Relaxed structures from a DFT study of interstitial H in amorphous In-Ga-Zn oxide (In:Ga:Zn = 4:1:1)

They can include metastable forms and reference structures, such as a clean host or a free molecule. Learned potentials proposed many of the starting structures, and made any amorphous part.

A periodic cell (Ga12HIn48O102Zn12, charge -1), relaxed in HSE06:
175
Lattice="13.239 0 0 0 13.239 0 0 0 13.239" pbc="T T T"
O 6.947 5.502 0.249
O 10.75 11.055 0.332
O 11.077 5.118 0.498
O 8.955 7.532 0.451
O 5.903 8.205 0.641
O 6.449 11.947 0.604
O 1.618 2.003 0.71
O 3.453 9.979 0.681
In 0.67 3.902 0.765
O 3.62 13.173 0.831
O 8.869 0.071 1.018
Zn 8.581 2.034 1.015
In 3.797 7.903 1.03
O 11.783 8.375 0.981
In 5.262 4.499 1.128
Ga 11.881 6.594 1.11
O 0.431 6.006 1.158
In 4.577 11.469 1.347
In 12.937 0.951 1.448
In 0.114 9.624 1.591
O 6.834 2.72 1.752
O 3.654 5.857 1.835
In 7.398 7.1 1.841
Ga 7.598 12.323 1.968
O 4.28 2.846 2.135
O 12.571 2.924 2.178
O 8.926 5.351 2.172
In 2.769 1.124 2.259
In 10.594 11.707 2.321
O 1.518 8.369 2.393
O 8.676 10.891 2.421
In 10.779 4.229 2.479
O 1.093 13.075 2.506
O 11.386 0.297 2.66
O 9.411 2.662 2.733
O 6.185 5.525 2.873
Ga 5.791 1.75 2.958
O 11.66 6.147 2.996
O 12.362 10.754 3.035
O 4.201 8.262 3.093
Zn 3.009 3.809 3.244
In 7.73 4.083 3.312
O 1.214 4.508 3.316
In 0.851 6.524 3.262
O 4.955 10.981 3.263
O 6.883 0.011 3.396
O 7.423 8.458 3.473
O 4.416 0.582 3.579
In 4.421 6.26 3.86
O 2.213 2.1 4.133
In 10.55 1.512 4.19
In 2.537 8.967 4.196
In 0.225 12.429 4.239
In 0.104 3.026 4.287
In 5.638 9.186 4.327
Ga 11.219 7.198 4.429
In 8.625 9.934 4.353
H 9.027 12.497 4.38
O 6.656 2.489 4.511
O 9.823 11.973 4.521
Ga 5.618 12.202 4.453
O 11.216 3.641 4.571
O 12.98 7.764 4.577
O 10.455 8.878 4.575
O 4.022 4.398 4.772
O 2.397 6.876 4.807
O 1.251 10.455 4.795
O 12.623 1.138 4.934
Ga 3.327 0.795 5.129
O 8.2 5.063 5.107
In 12.478 9.732 5.072
O 6.782 10.83 5.177
O 5.407 7.285 5.411
In 8.126 1.272 5.642
O 3.876 9.686 5.649
O 1.824 13.031 5.598
Zn 5.408 3.376 5.663
O 12.264 11.67 5.871
O 4.45 12.596 5.86
O 10.709 6.603 6.118
Zn 2.781 3.506 6.158
In 9.889 4.607 6.207
Zn 2.639 11.183 6.251
O 4.087 1.993 6.378
O 0.845 3.118 6.374
In 6.933 6.159 6.392
O 9.08 10.36 6.502
Ga 2.163 6.44 6.616
In 10.391 11.948 6.698
In 0.564 0.988 6.796
O 7.863 7.941 6.798
O 8.842 2.782 6.946
O 0.423 5.889 6.946
O 7.07 13.221 6.937
Zn 4.552 8.344 7.02
In 9.828 8.472 7.028
O 12.03 8.966 7.078
O 6.038 4.316 7.178
Zn 7.241 10.988 7.167
O 3.006 4.982 7.328
Zn 12.305 7.082 7.39
O 11.415 3.958 7.521
In 5.083 0.514 7.582
Ga 13.228 4.231 7.621
O 2.696 7.87 7.607
O 1.58 11.184 7.903
O 12.18 0.982 7.992
O 8.662 5.308 8.023
O 9.722 0.17 8.107
O 5.613 6.865 8.093
O 5.794 9.715 8.061
In 10.504 2.221 8.196
O 1.97 1.028 8.316
In 7.505 3.553 8.537
In 13.076 10.285 8.462
O 11.074 11.018 8.541
In 4.583 5.121 8.654
In 7.058 8.175 8.813
O 6.285 1.679 8.936
O 4.195 12.49 8.921
O 9.159 8.394 9.134
O 7.874 11.328 9.072
In 7.895 0.227 9.237
O 11.552 6.87 9.196
O 0.523 3.945 9.337
Zn 1.903 2.552 9.493
In 2.048 12.521 9.465
In 11.466 12.945 9.47
In 9.742 5.989 9.636
In 4.924 10.729 9.632
O 8.95 2.382 9.67
In 2.461 7.917 9.661
O 0.482 8.682 9.719
O 3.542 3.465 10.004
O 6.147 4.347 9.996
In 9.535 10.301 9.961
O 3.38 6.171 10.119
O 13.177 11.858 10.115
O 3.247 9.677 10.228
Zn 5.248 2.517 10.48
O 10.808 4.36 10.498
Ga 12.256 7.93 10.546
O 11.342 1.554 10.625
O 6.404 7.881 10.809
O 1.36 1.392 11.011
In 12.784 4.678 11.023
O 10.43 11.993 11.025
Ga 9.999 2.834 11.167
O 8.51 5.823 11.23
O 11.19 9.272 11.239
O 7.71 0.086 11.318
Ga 3.195 4.771 11.314
O 2.568 12.106 11.425
In 6.402 5.867 11.494
O 5.57 10.951 11.542
O 4.782 1.166 11.728
Ga 12.899 1.541 11.667
O 12.769 6.65 11.743
O 8.521 10.142 12.025
In 12.287 11.395 12.037
Zn 5.939 12.883 12.015
In 2.478 10.137 12.128
O 1.586 4.793 12.182
In 2.85 0.729 12.328
In 6.595 9.325 12.314
O 4.671 4.827 12.368
O 12.649 3.162 12.466
O 2.589 7.945 12.482
In 8.975 12.21 12.491
Zn 1.239 6.712 12.729
O 12.599 0.139 12.83
O 9.195 3.107 12.762
O 0.539 10.333 12.973
In 10.095 9.079 13.099
In 9.052 5.291 13.188
